Relaxed point defects in CaLaAlO4 (C2/m)

Each is one defect in a periodic cell, named by the atoms that it adds and removes. Nearby atoms may have rearranged, and its site needn't be the most stable one. Unless it was free, the lattice is the bulk crystal's, which may come from another functional.

One interstitial Al atom (Al13Ca12La12O48, charge +3), loosely relaxed in r2SCAN:
85
Lattice="4.2188 -5.6072 7.1465 4.2188 5.6072 7.1465 -8.5015 -5.6072 7.1274" pbc="T T T"
O -1.064 -1.879 3.57
O 0.831 0.007 4.079
La -3.276 -1.856 4.922
O -1.566 -3.74 5.413
O -1.574 -0.018 5.355
Ca 0.014 -1.843 5.858
O -4.093 -3.741 6.497
O 2.238 -1.855 6.463
O 2.374 1.865 6.461
O 4.129 -3.741 7.148
Al 3.957 -1.888 7.077
Al -1.989 0.044 7.138
O -2.163 -5.648 7.187
Al -2.159 -3.74 7.161
O -2.163 -1.832 7.188
O -0.18 -0.005 7.748
O -6.066 -5.142 7.919
O -0.374 -3.738 7.929
Al -4.933 -3.741 8.188
Ca -4.183 -6.215 8.432
Ca 2.034 0.043 8.416
Ca 2.033 3.692 8.414
Ca 1.935 -3.741 8.463
O -3.142 -3.74 8.775
O 3.671 -5.624 8.884
O 3.671 -1.856 8.884
O 3.628 1.867 8.892
La -0.973 -5.637 9.416
La -0.974 -1.842 9.419
La 5.307 0.023 9.42
La 5.31 3.716 9.419
La 5.203 -3.743 9.472
O -5.103 -7.559 10.156
O 1.24 -5.638 10.18
O -5.174 -3.739 10.173
O 1.241 -1.844 10.18
O 1.248 1.867 10.243
O -3.222 -5.64 10.658
Al 3.12 -5.629 10.709
Al -3.247 -3.74 10.661
O 3.076 -3.74 10.698
Al 3.12 -1.851 10.71
O -3.223 -1.84 10.658
O 3.155 0.007 10.717
Al 3.127 1.868 10.725
Al -3.14 -7.512 10.781
Al -3.14 0.032 10.781
O -1.325 -3.74 11.062
O 5.051 -1.878 11.224
O 5.064 1.868 11.174
O -1.285 -7.432 11.297
O -1.285 -0.047 11.297
La -5.426 -9.349 11.924
La -5.421 -5.591 11.962
La -5.421 -1.888 11.969
La 0.948 -3.741 12.06
La 0.943 -0.017 12.068
O -3.694 -3.739 12.468
O 2.644 -1.855 12.502
O -3.72 -7.474 12.556
O -3.72 -0.007 12.557
Ca -2.12 -5.571 12.947
Ca -2.12 -1.907 12.949
Ca -2.195 -9.347 12.983
Ca 4.302 -3.74 13.001
Ca 4.233 -0.031 13.006
O 6.456 -0.017 13.609
O 0.149 -5.507 13.684
O 0.15 -1.973 13.684
O 2.187 -3.741 14.242
Al 8.174 0.014 14.223
O -4.213 -5.659 14.275
Al -4.262 -3.74 14.255
Al 2.229 -1.918 14.285
O -4.213 -1.822 14.277
O -2.4 -3.738 14.924
O 4.038 -1.869 14.895
O -1.846 -7.946 15.067
Ca -0.074 -3.739 15.497
Ca 0.037 -6.873 15.579
O 1.641 -5.477 16.098
O 1.641 -2.003 16.098
La 3.272 -3.74 16.577
O -0.885 -5.532 17.302
O 1.065 -3.74 17.947

O in place of one Ca atom (Al12Ca11La12O49, charge -2), loosely relaxed in r2SCAN:
84
Lattice="4.2188 -5.6072 7.1465 4.2188 5.6072 7.1465 -8.5015 -5.6072 7.1274" pbc="T T T"
O -0.441 0.011 1.78
O -1.017 -1.867 3.545
Al -1.005 -0.004 3.566
O 0.862 -0.003 4.155
La -3.247 -1.863 4.843
O -1.514 -3.719 5.372
O -1.552 -0.009 5.354
Ca 0.052 -1.875 5.897
O -3.994 -3.619 6.344
O 2.345 -1.87 6.494
O 2.327 1.814 6.483
Al -2.206 -3.745 7.128
O -2.118 -1.859 7.129
Al -2.134 -0.006 7.13
Al 4.215 1.869 7.147
O 4.131 3.726 7.156
O -6.63 -5.736 7.346
O -0.211 -3.719 7.808
O -0.206 -0.011 7.774
Ca 2.049 -3.757 8.426
Ca -4.299 -1.899 8.381
Ca 2.069 -0.002 8.382
Ca 2.048 3.751 8.454
O -5.942 -5.494 8.641
O -2.696 -3.672 8.906
O 3.647 -1.844 8.912
O 3.649 1.836 8.909
La -1.104 -5.612 9.354
La 5.409 -3.699 9.443
La -0.997 -1.882 9.384
La 5.367 0.013 9.409
La 5.465 3.773 9.365
O 1.274 -5.608 10.124
O 1.251 -1.882 10.204
O 1.249 1.887 10.205
O -5.128 -7.653 10.356
O -5.145 -3.584 10.387
Al -3.227 -7.479 10.684
Al -3.243 -3.75 10.677
O 3.19 -3.738 10.712
O -3.17 -1.861 10.717
Al 3.163 -1.859 10.72
Al -3.2 -0.007 10.702
O 3.144 0.003 10.73
Al 3.181 1.871 10.715
O -3.189 -5.612 10.775
O -1.259 -7.457 11.185
O -1.264 -3.747 11.198
O 5.084 -1.832 11.23
O -1.277 -0.018 11.245
O 5.092 1.853 11.21
La -5.392 -9.337 12.015
La -5.375 -5.608 11.974
La 0.977 -3.754 11.995
La -5.398 -1.88 12.022
La 0.938 -0.002 12.073
O -3.635 -7.497 12.537
O -3.643 -3.724 12.539
O 2.698 -1.884 12.52
Ca -2.068 -9.376 13.003
Ca -2.094 -5.618 12.983
Ca -2.046 -1.934 12.957
Ca 4.265 -3.746 13.059
Ca 4.244 0 13.061
O 0.23 -2.007 13.5
O 0.184 -5.609 13.633
O 6.503 0.037 13.736
O 2.134 -0.003 14.237
O -4.256 -9.351 14.288
Al -4.255 -7.482 14.277
O -4.236 -5.611 14.265
O 2.114 -3.759 14.273
Al 2.015 -1.871 14.274
Al 8.343 -0.005 14.267
O -2.357 -3.696 14.943
O 4.014 -1.89 14.947
O -2.352 -7.486 14.958
Ca -0.076 -3.714 15.529
O 1.517 -5.609 16.047
O 1.53 -1.95 16.054
La 3.226 -3.732 16.532
O -0.891 -5.602 17.3
O 1.074 -3.761 17.884
O 0.439 -5.624 19.631

O in place of one Ca atom (Al12Ca11La12O49, charge -1, atomic moments summing to 0.9 μB), loosely relaxed in r2SCAN:
84
Lattice="4.2188 -5.6072 7.1465 4.2188 5.6072 7.1465 -8.5015 -5.6072 7.1274" pbc="T T T"
O -0.404 -0.003 1.781
O -1.031 -1.871 3.55
Al -1.022 -0.003 3.568
O 0.868 -0.004 4.135
La -3.247 -1.855 4.846
O -1.526 -3.726 5.37
O -1.55 -0.004 5.353
Ca 0.038 -1.881 5.924
O -4.004 -3.611 6.346
O 2.343 -1.892 6.513
O 2.344 1.884 6.51
Al -2.214 -3.745 7.126
O -2.116 -1.858 7.126
O -6.442 -5.617 7.395
O -0.214 -3.726 7.799
O -0.209 -0.002 7.777
Ca 2.024 -3.738 8.436
Ca -4.297 -1.901 8.368
Ca 2.06 -0.003 8.406
Ca 2.024 3.734 8.436
O -5.723 -5.606 8.559
O -2.697 -3.672 8.904
O 3.653 -1.862 8.917
O 3.651 1.856 8.917
La -1.106 -5.609 9.35
La -1.005 -1.883 9.379
La 5.365 0.001 9.409
La 5.375 -3.693 9.46
La 5.377 3.685 9.46
O 1.285 -5.611 10.102
O 1.248 -1.883 10.192
O 1.248 1.876 10.192
O -5.155 -7.615 10.335
O -5.155 -3.604 10.337
Al -3.24 -7.466 10.667
Al -3.241 -3.755 10.667
O 3.188 -3.742 10.698
O -3.182 -1.862 10.728
Al 3.149 -1.861 10.722
Al -3.201 -0.003 10.708
O 3.155 -0.003 10.724
Al 3.149 1.855 10.722
O -3.202 -5.61 10.776
O -1.276 -7.471 11.207
O -1.276 -3.747 11.208
O 5.09 -1.868 11.212
O -1.284 -0.003 11.229
O 5.09 1.865 11.214
La -5.391 -9.338 12.024
La -5.383 -5.614 11.999
La 0.972 -3.759 11.99
La -5.39 -1.879 12.025
La 0.927 -0.003 12.076
O -3.66 -7.492 12.528
O -3.662 -3.729 12.529
O 2.694 -1.887 12.517
O -3.723 -0.002 12.526
Ca -2.051 -9.273 12.924
Ca -2.051 -1.951 12.925
Ca -2.091 -5.61 12.987
Ca 4.259 -3.732 13.068
Ca 4.229 -0.002 13.069
O 0.216 -2.004 13.492
O 0.181 -5.61 13.62
O 6.51 0 13.733
O 2.122 -0.003 14.237
O -4.233 -9.37 14.301
Al -4.261 -7.485 14.281
O -4.258 -5.61 14.273
Al 2.074 -5.611 14.274
O 2.104 -3.756 14.271
Al -4.263 -3.735 14.282
O -4.239 -1.851 14.301
Al 2.006 -1.868 14.272
Al 8.309 -0.002 14.265
O 4.004 -1.888 14.945
O -2.362 -7.489 14.954
O -2.361 -3.727 14.951
Ca -0.078 -3.708 15.515
O 1.501 -5.61 16.047
O 1.523 -1.941 16.05
La 3.211 -3.731 16.529
O -0.903 -5.611 17.354
O 1.036 -3.751 17.874

O in place of one Ca atom (Al12Ca11La12O49, charge +1, atomic moments summing to 0.9 μB), loosely relaxed in r2SCAN:
84
Lattice="4.2188 -5.6072 7.1465 4.2188 5.6072 7.1465 -8.5015 -5.6072 7.1274" pbc="T T T"
O -0.399 -0.007 1.761
O -1.05 -1.875 3.564
Al -1.015 -0.004 3.564
O 0.871 -0.002 4.095
La -3.232 -1.806 4.805
O -1.718 -3.731 5.373
O -1.552 -0.022 5.362
Ca 0.051 -1.843 5.916
O 2.324 -1.882 6.516
O 2.337 1.914 6.537
O -4.3 -3.974 6.753
O -2.259 -1.921 7.114
Al -1.972 -3.763 7.209
O 4.223 -3.78 7.169
Al 4.198 -1.871 7.151
O 4.218 -0.001 7.151
O -6.007 -5.272 7.587
O -4.657 -5.104 7.563
O -0.189 -3.668 7.741
O -0.255 -0.074 7.769
Ca 2.016 -3.693 8.443
Ca 2.043 0.003 8.399
Ca 1.996 3.668 8.431
Ca -4.32 -1.856 8.491
O -2.624 -3.697 8.931
O 3.644 -1.871 8.919
O 3.666 1.868 8.929
La -1.109 -5.655 9.411
La 5.377 -3.679 9.445
La -1.019 -1.858 9.425
La 5.344 -0.013 9.402
La 5.35 3.684 9.461
O 1.264 -5.652 10.147
O 1.24 -1.872 10.214
O 1.241 1.864 10.167
O -5.197 -7.57 10.303
O -5.144 -3.629 10.288
Al -3.303 -7.464 10.655
Al -3.222 -3.768 10.686
O 3.161 -3.757 10.685
O -3.188 -1.865 10.74
Al 3.163 -1.885 10.721
O 3.149 -0.01 10.739
Al 3.124 1.854 10.726
O -3.184 -5.623 10.787
O -1.275 -3.74 11.244
O 5.079 -1.887 11.209
O -1.268 -7.541 11.265
O -1.298 0.019 11.266
O 5.021 1.869 11.276
La -5.454 -9.328 12.002
La -5.389 -5.591 11.995
La 0.963 -3.766 12.016
La -5.401 -1.91 12.007
La 0.97 -0.086 12.026
O -3.73 -7.493 12.515
O -3.685 -3.73 12.529
O 2.691 -1.906 12.518
O -3.728 0.01 12.563
Ca -2.259 -9.26 12.877
Ca -2.079 -1.946 12.941
Ca -2.105 -5.625 13.011
Ca 4.248 -0.067 13.025
Ca 4.247 -3.745 13.071
O 0.224 -1.969 13.525
O 0.177 -5.615 13.61
O 6.45 -0.039 13.71
O 2.187 -0.002 14.246
Al 8.174 -0.006 14.239
Al 2.041 -5.633 14.283
O 2.083 -3.77 14.286
Al -4.258 -3.733 14.287
Al 2.054 -1.877 14.298
O -4.179 -1.818 14.304
O -2.381 -7.491 14.933
O -2.371 -3.738 14.956
O 3.98 -1.925 14.95
Ca -0.092 -3.705 15.514
O 1.481 -5.627 16.063
O 1.524 -1.933 16.068
La 3.191 -3.755 16.548
O -0.928 -5.647 17.376
Al 0.984 -5.61 17.872
O 0.969 -3.751 17.856

O in place of one La atom (Al12Ca12La11O49, charge -1), loosely relaxed in r2SCAN:
84
Lattice="4.2188 -5.6072 7.1465 4.2188 5.6072 7.1465 -8.5015 -5.6072 7.1274" pbc="T T T"
O -0.497 0.002 1.82
O -0.997 -1.843 3.602
O 0.978 0.007 4.015
La -3.266 -1.867 4.915
O 1.605 0 5.23
O -1.528 -3.747 5.377
O -1.473 0.002 5.381
Ca 0.054 -1.911 5.964
O -4.023 -3.725 6.465
O 2.287 2.011 6.649
O 2.285 -2.013 6.651
O -2.14 -5.606 7.137
Al -2.128 -3.742 7.139
O -2.108 -1.868 7.14
Al 4.175 -1.823 7.073
Al -2.106 0.001 7.148
O 4.227 -0.001 7.192
O -6.588 -5.606 7.763
O -0.213 -3.743 7.774
O -0.234 0 7.84
Ca 2.069 0.001 8.27
Ca -4.323 -5.609 8.435
Ca 2.063 -3.742 8.404
Ca -4.311 -1.865 8.396
Ca 2.065 3.743 8.403
O -2.682 -3.727 8.896
O 3.669 -1.887 8.916
O 3.67 1.889 8.916
La 5.416 -3.674 9.337
La 5.416 3.683 9.338
La -1.032 -5.606 9.411
La -1.008 -1.885 9.419
La 5.355 -0.005 9.375
O -5.089 -7.663 10.012
O -5.091 -3.548 10.012
O 1.253 -5.606 10.201
O 1.262 -1.927 10.223
O 1.26 1.929 10.227
O -3.183 -5.607 10.623
Al -3.308 -7.442 10.687
Al 3.067 -5.606 10.698
Al -3.312 -3.772 10.685
O 3.225 -3.762 10.748
O -3.154 -1.859 10.708
Al 3.179 -1.876 10.72
Al -3.206 0.001 10.701
O 3.154 0.001 10.7
Al 3.177 1.878 10.719
O -1.249 -7.462 11.226
O -1.25 -3.751 11.223
O 5.095 -1.867 11.23
O -1.252 0.001 11.21
O 5.095 1.87 11.226
La -5.382 -9.309 11.992
La -5.384 -1.899 11.985
La 0.98 -0.001 12.023
La 0.953 -3.735 12.055
O -3.692 -7.537 12.486
O -3.694 -3.677 12.485
O 2.69 -1.859 12.524
O -3.7 0 12.501
Ca -2.258 -5.606 12.918
Ca -2.11 -9.308 12.985
Ca -2.108 -1.908 12.988
Ca 4.287 -0.002 13.049
Ca 4.271 -3.695 13.11
O 0.214 -5.605 13.6
O 0.197 -1.882 13.612
O 6.555 0.001 13.697
Al -4.324 -3.785 14.2
O -4.271 -9.343 14.274
O 2.11 -3.737 14.286
O -4.271 -1.871 14.274
Al 2.095 -1.863 14.287
Al -4.275 0.001 14.27
O -2.364 -7.477 14.898
O -2.365 -3.739 14.904
O 4.005 -1.863 14.925
Ca -0.09 -3.738 15.544
O 1.498 -5.608 16.045
O 1.538 -1.878 16.043
La 3.204 -3.725 16.568
O -0.901 -5.607 17.338
O 1.06 -3.748 17.855

O in place of one La atom (Al12Ca12La11O49, charge -3), relaxed in r2SCAN:
84
Lattice="4.2188 -5.6072 7.1465 4.2188 5.6072 7.1465 -8.5015 -5.6072 7.1274" pbc="T T T"
La 1.203 -1.797 2.371
O -1.028 -1.845 3.601
O 0.764 0.271 3.916
O 1.498 -0.744 4.695
La -3.253 -1.852 4.906
O -1.543 -3.746 5.384
O -1.505 0.012 5.376
Ca 0.097 -1.952 5.981
O -4.024 -3.723 6.479
O 2.291 -2.141 6.735
O 2.282 2.074 6.664
Al -8.472 -5.605 7.133
O -2.152 -5.605 7.14
Al -2.132 -3.742 7.15
Al 4.127 -1.824 7.085
Al -2.091 0.009 7.142
Al 4.156 1.856 7.104
O -2.113 -1.866 7.152
O 4.191 0.01 7.192
O -6.563 -5.606 7.844
O -0.23 -3.766 7.806
O -0.213 -0.004 7.803
Ca 2.076 -0.003 8.263
Ca -4.31 -5.628 8.449
Ca 2.077 -3.731 8.395
Ca -4.303 -1.842 8.408
Ca 2.087 3.716 8.374
O 3.578 -5.596 8.884
O -2.685 -3.722 8.907
O 3.712 -1.853 8.938
O 3.696 1.898 8.945
La 5.431 -3.658 9.346
La -1.021 -5.599 9.426
La -1.011 -1.877 9.435
La 5.367 0.034 9.366
O -5.036 -7.681 9.958
O -5.073 -3.518 10.022
O 1.229 -1.852 10.224
O 1.248 1.909 10.226
O 1.215 -5.619 10.262
O -3.177 -5.602 10.63
Al -3.299 -7.441 10.695
Al 3.079 -5.587 10.678
Al -3.307 -3.762 10.702
O 3.103 -3.72 10.694
Al 3.168 -1.862 10.712
O -3.139 -1.847 10.716
Al -3.195 0.013 10.721
O 3.142 0.006 10.713
Al 3.174 1.88 10.72
O -1.253 -7.465 11.245
O -1.247 -3.737 11.224
O -1.232 0.018 11.198
O 5.076 -1.876 11.265
O 5.072 1.81 11.265
La -5.41 -9.271 12.027
La -5.392 -1.909 12.023
La 0.974 0.005 12.025
La 0.957 -3.731 12.061
O -3.707 -7.522 12.495
O -3.685 -3.667 12.503
O 2.686 -1.855 12.522
O -3.655 0.006 12.52
Ca -2.109 -9.274 12.996
Ca -2.28 -5.603 12.97
Ca 4.37 -3.811 12.974
Ca 4.296 -0.01 13.025
Ca -2.121 -1.923 13.055
O 0.223 -5.592 13.612
O 0.196 -1.882 13.633
O 6.567 0.015 13.602
O -4.184 -9.349 14.281
O 2.142 -3.73 14.287
Al 2.139 -1.864 14.292
O -4.217 -1.85 14.298
O -2.32 -7.415 14.89
O -2.35 -3.771 14.906
O 4.009 -1.811 14.939
Ca -0.098 -3.726 15.541
O 1.526 -5.593 16.051
O 1.576 -1.879 16.053
La 3.224 -3.716 16.563
O -0.875 -5.598 17.341
O 1.084 -3.738 17.869

O in place of one La atom (Al12Ca12La11O49, charge -5), loosely relaxed in r2SCAN:
84
Lattice="4.2188 -5.6072 7.1465 4.2188 5.6072 7.1465 -8.5015 -5.6072 7.1274" pbc="T T T"
La 1.259 -1.789 2.398
O -0.985 -1.87 3.663
O 0.672 0.385 4.064
O 1.848 -1.911 4.461
La -3.222 -1.87 4.898
O -1.549 -3.791 5.379
Ca 0.268 -1.58 5.853
O -4.024 -3.715 6.479
O 2.301 2.07 6.676
O 2.231 -1.962 7.025
Al -8.472 -5.594 7.134
O -2.159 -5.612 7.149
Al -2.076 -3.74 7.143
O -2.079 -1.861 7.136
Al 4.098 -1.828 7.123
Al -2.112 0.02 7.141
Al 4.176 1.852 7.123
O 4.195 0.008 7.211
O -6.566 -5.546 7.812
O -0.247 -3.821 7.847
O -0.219 0.066 7.767
Ca 2.076 0.018 8.326
Ca -4.309 -5.647 8.414
Ca 2.05 -3.75 8.395
Ca -4.32 -1.872 8.39
Ca 2.115 3.721 8.409
O 3.615 -5.611 8.907
O -2.692 -3.713 8.896
O 3.831 -1.877 9.012
O 3.704 1.903 8.956
La -1.007 -5.609 9.432
La -1.016 -1.875 9.405
La 5.382 -0.008 9.369
La 5.385 -3.756 9.471
O -4.903 -7.589 9.681
O -5.069 -3.499 10.045
O 1.227 -5.691 10.237
O 1.154 -1.847 10.227
O 1.233 1.955 10.219
O -3.17 -5.6 10.621
O 2.931 -3.687 10.65
O 2.975 -0.032 10.635
Al -3.325 -7.44 10.667
Al 3.144 -5.558 10.713
Al -3.302 -3.764 10.699
O -3.111 -1.853 10.729
Al 3.116 -1.862 10.706
Al -3.2 0.016 10.726
Al 3.214 1.833 10.742
O -1.252 -3.752 11.209
O -1.238 0.039 11.177
O 5.005 1.379 11.243
O -1.251 -7.467 11.289
O 5.037 -1.903 11.362
La -5.494 -9.257 12.013
La -5.389 -1.91 12.044
La 0.95 0.016 12.038
La 0.935 -3.731 12.061
O -3.754 -7.513 12.485
O 2.63 -5.556 12.524
O -3.687 -3.682 12.501
O 2.64 -1.853 12.514
O -3.631 -0.014 12.527
Ca -2.146 -9.229 13.044
Ca -2.291 -5.649 12.978
Ca 4.372 -3.725 12.982
Ca 4.313 -0.036 13.016
Ca -2.137 -1.921 13.062
O 0.199 -5.598 13.642
O 0.176 -1.868 13.641
O 6.563 -0.01 13.657
O -4.261 -9.337 14.293
O 2.096 -3.716 14.296
Al 2.161 -1.86 14.292
O -4.216 -1.849 14.271
O -2.296 -7.442 14.817
O -2.345 -3.799 14.869
O 4.043 -1.832 14.874
Ca -0.101 -3.745 15.503
O 1.536 -5.604 16.049
O 1.705 -1.87 16.069
La 3.222 -3.711 16.572
O -0.851 -5.64 17.321
O 1.052 -3.732 17.845

O in place of one La atom (Al12Ca12La11O49, charge -2, atomic moments summing to 0.9 μB), loosely relaxed in r2SCAN:
84
Lattice="4.2188 -5.6072 7.1465 4.2188 5.6072 7.1465 -8.5015 -5.6072 7.1274" pbc="T T T"
O -0.524 0.002 1.806
O -0.953 -1.836 3.626
O 0.851 0.297 4.188
O 1.753 -0.673 4.537
La -3.268 -1.855 4.911
O -1.537 -3.745 5.381
O -1.509 0.009 5.373
Ca 0.082 -1.951 5.94
O -4.024 -3.711 6.47
O 2.262 -2.071 6.708
O 2.267 2.068 6.663
Al -8.475 -5.603 7.133
O -2.152 -5.602 7.141
Al -2.131 -3.738 7.145
O -2.101 -1.865 7.143
Al 4.126 -1.823 7.08
Al -2.087 0.007 7.144
Al 4.116 1.839 7.078
O 4.193 0.008 7.193
O -6.564 -5.595 7.812
O -0.228 -3.765 7.787
O -0.211 0.007 7.793
Ca 2.068 0.002 8.288
Ca -4.32 -5.61 8.444
Ca 2.069 -3.732 8.386
Ca -4.306 -1.847 8.404
Ca 2.069 3.73 8.37
O -2.687 -3.723 8.903
O 3.685 -1.871 8.932
O 3.679 1.895 8.935
La 5.412 -3.652 9.343
La -1.027 -5.606 9.425
La -1.01 -1.888 9.428
La 5.359 0.012 9.369
La 5.416 3.688 9.361
O -5.06 -7.67 9.987
O -5.087 -3.539 10.02
O 1.244 -5.63 10.209
O 1.243 -1.906 10.226
O 1.255 1.953 10.229
O -3.182 -5.602 10.633
Al -3.303 -7.439 10.698
Al 3.065 -5.601 10.688
Al -3.315 -3.765 10.698
O 3.178 -3.747 10.724
O -3.148 -1.853 10.722
Al 3.167 -1.867 10.714
Al -3.202 0.007 10.712
O 3.121 0.005 10.699
Al 3.176 1.88 10.721
O -1.261 -7.458 11.247
O -1.253 -3.746 11.233
O -1.245 0.009 11.208
O 5.077 -1.843 11.259
O 5.083 1.803 11.256
La -5.396 -9.289 12.014
La -5.395 -1.914 12.018
La 0.971 0.006 12.028
La 0.954 -3.74 12.058
O -3.704 -7.529 12.498
O -3.69 -3.675 12.501
O 2.679 -1.852 12.523
O -3.677 0.009 12.513
Ca -2.111 -9.287 13.009
Ca -2.276 -5.601 12.961
Ca -2.116 -1.917 13.025
Ca 4.291 0.004 13.032
Ca 4.306 -3.656 13.078
O 0.214 -5.599 13.615
O 0.197 -1.887 13.62
O 6.56 0.008 13.68
O -4.231 -9.348 14.285
O 2.119 -3.73 14.29
O -4.23 -1.854 14.283
Al 2.098 -1.859 14.291
O -2.345 -7.447 14.904
O -2.344 -3.755 14.926
O 3.997 -1.833 14.922
Ca -0.086 -3.752 15.546
O 1.528 -5.602 16.049
O 1.548 -1.874 16.051
La 3.21 -3.702 16.572
O -0.886 -5.604 17.339
O 1.07 -3.742 17.864

O in place of one La atom (Al12Ca12La11O49, charge -4, atomic moments summing to 0.9 μB), loosely relaxed in r2SCAN:
84
Lattice="4.2188 -5.6072 7.1465 4.2188 5.6072 7.1465 -8.5015 -5.6072 7.1274" pbc="T T T"
O -1.063 -1.866 3.574
O 0.75 0.279 3.992
O 1.546 -2.141 4.502
La -3.228 -1.851 4.885
O -1.531 -3.743 5.381
O -1.54 0.017 5.389
Ca 0.118 -1.743 6.056
O -4.017 -3.72 6.475
O 2.293 2.059 6.653
O 2.251 -1.937 6.975
Al -8.48 -5.591 7.124
O -2.138 -5.598 7.141
Al -2.108 -3.733 7.143
Al 4.109 -1.819 7.116
Al 4.154 1.847 7.103
O -2.121 -1.854 7.154
O 4.216 0.014 7.207
O -6.569 -5.564 7.817
O -0.232 -3.751 7.812
O -0.222 0.026 7.795
Ca 2.078 0.009 8.334
Ca -4.307 -5.642 8.44
Ca 2.07 -3.71 8.422
Ca -4.31 -1.868 8.402
Ca 2.097 3.725 8.39
O 3.59 -5.6 8.882
O -2.684 -3.718 8.901
O 3.687 1.892 8.935
O 3.816 -1.873 9.002
La 5.394 -0.002 9.347
La -1.004 -5.591 9.426
La -1.018 -1.869 9.435
La 5.436 3.801 9.442
La 5.4 -3.762 9.459
O -4.964 -7.583 9.81
O -5.065 -3.509 10.036
O 1.206 -1.853 10.208
O 1.227 1.911 10.222
O 1.22 -5.628 10.253
O -3.157 -5.591 10.635
Al -3.306 -7.427 10.683
Al 3.173 -5.585 10.712
Al -3.299 -3.758 10.7
O 3.025 -3.7 10.687
Al 3.158 -1.86 10.724
O -3.125 -1.847 10.726
Al -3.19 0.016 10.722
O 3.066 -0.014 10.676
Al 3.17 1.862 10.715
O -1.247 -3.728 11.223
O -1.235 0.026 11.185
O 5.024 1.498 11.214
O -1.263 -7.458 11.284
O 5.058 -1.89 11.341
La -5.403 -9.316 12.021
La 0.966 -3.732 12.047
La -5.393 -1.914 12.027
La 0.969 0.015 12.026
O -3.765 -7.509 12.483
O -3.679 -3.678 12.501
O 2.658 -1.844 12.522
O -3.618 -0.005 12.527
Ca 4.384 -3.794 12.941
Ca -2.273 -5.626 12.975
Ca -2.124 -1.924 13.046
Ca 4.307 -0.023 13.014
Ca -2.121 -9.226 13.05
O 0.214 -5.58 13.624
O 0.185 -1.861 13.649
O 6.572 0.004 13.609
O -4.248 -9.332 14.284
Al 2.092 -5.58 14.294
O 2.124 -3.716 14.291
Al 2.161 -1.855 14.291
O -4.228 -1.848 14.268
O -2.294 -7.428 14.823
O -2.337 -3.768 14.89
O 4.032 -1.809 14.915
Ca -0.087 -3.704 15.516
O 1.518 -5.587 16.051
O 1.645 -1.865 16.058
La 3.219 -3.712 16.571
O -0.862 -5.618 17.348
O 1.058 -3.727 17.861

O in place of one Al atom (Al11Ca12La12O49, charge +1, atomic moments summing to 1.8 μB), loosely relaxed in r2SCAN:
84
Lattice="4.2188 -5.6072 7.1465 4.2188 5.6072 7.1465 -8.5015 -5.6072 7.1274" pbc="T T T"
O -1.083 -1.823 3.449
Al -1.083 0.014 3.66
O 0.832 -0.004 3.927
La -3.276 -1.881 4.875
O -1.539 -3.694 5.35
O -1.501 -0.023 5.407
Ca 0.047 -1.919 5.903
O -4.02 -3.733 6.456
O 2.359 -1.916 6.539
O 2.294 1.8 6.476
Al -2.145 -3.731 7.132
O -2.151 -1.875 7.146
Al -2.127 -0.009 7.139
O 4.105 -3.886 7.247
O 4.219 3.617 7.177
O 4.182 -5.287 7.569
O -0.258 -3.702 7.791
O -0.236 -0.013 7.818
O -6.344 -5.548 7.891
Ca 2.066 3.654 8.32
Ca -4.322 -1.889 8.387
Ca 2.028 0.026 8.417
Ca -4.204 -5.625 8.457
Ca 1.944 -3.569 8.452
O 3.341 -5.508 8.683
O -2.728 -3.765 8.906
O 3.646 -1.863 8.905
O 3.625 1.792 8.907
La 5.354 3.739 9.329
La -0.977 -5.613 9.392
La -1.033 -1.874 9.407
La 5.357 0.007 9.445
La 5.415 -3.7 9.474
O -5.129 -7.477 10.204
O 1.259 -5.573 10.234
O -5.116 -3.744 10.237
O 1.23 -1.875 10.19
O 1.228 1.846 10.207
Al -3.208 -7.504 10.721
O -3.211 -5.638 10.747
O 3.155 -3.754 10.7
Al -3.196 -3.743 10.726
O -3.198 -1.878 10.686
Al 3.156 -1.879 10.717
O 3.162 -0.009 10.746
Al 3.148 1.885 10.689
O -1.288 -7.482 11.221
O -1.271 -3.777 11.183
O 5.082 -1.933 11.196
O 5.067 1.949 11.158
O -1.327 0.01 11.265
La -5.424 -9.406 12.001
La -5.41 -5.612 11.978
La 0.928 -3.727 12.046
La 0.946 0.002 12.032
La -5.364 -1.819 12.116
O -3.592 0.043 12.421
O -3.668 -3.765 12.511
O 2.652 -1.889 12.51
O -3.708 -7.59 12.558
Ca -2.082 -5.588 12.996
Ca 4.166 -0.006 12.983
Ca -2.089 -9.39 13.055
Ca 4.253 -3.697 13.053
Ca -2.169 -1.779 13.101
O 6.327 0.002 13.258
O 0.187 -5.616 13.602
O 0.178 -1.867 13.628
O -4.247 -5.606 14.247
Al -4.268 -7.381 14.294
Al -4.25 -3.784 14.273
O 2.078 -3.744 14.286
Al 2.079 -1.876 14.282
O 2.094 0.003 14.264
O -2.421 -7.562 14.925
O 3.988 -1.897 14.923
O -2.353 -3.793 14.97
Ca -0.097 -3.732 15.525
O 1.504 -5.622 16.027
O 1.52 -1.854 16.052
La 3.212 -3.734 16.539
O -0.907 -5.627 17.301
Al 0.975 -5.612 17.768
O 1.008 -3.743 17.783
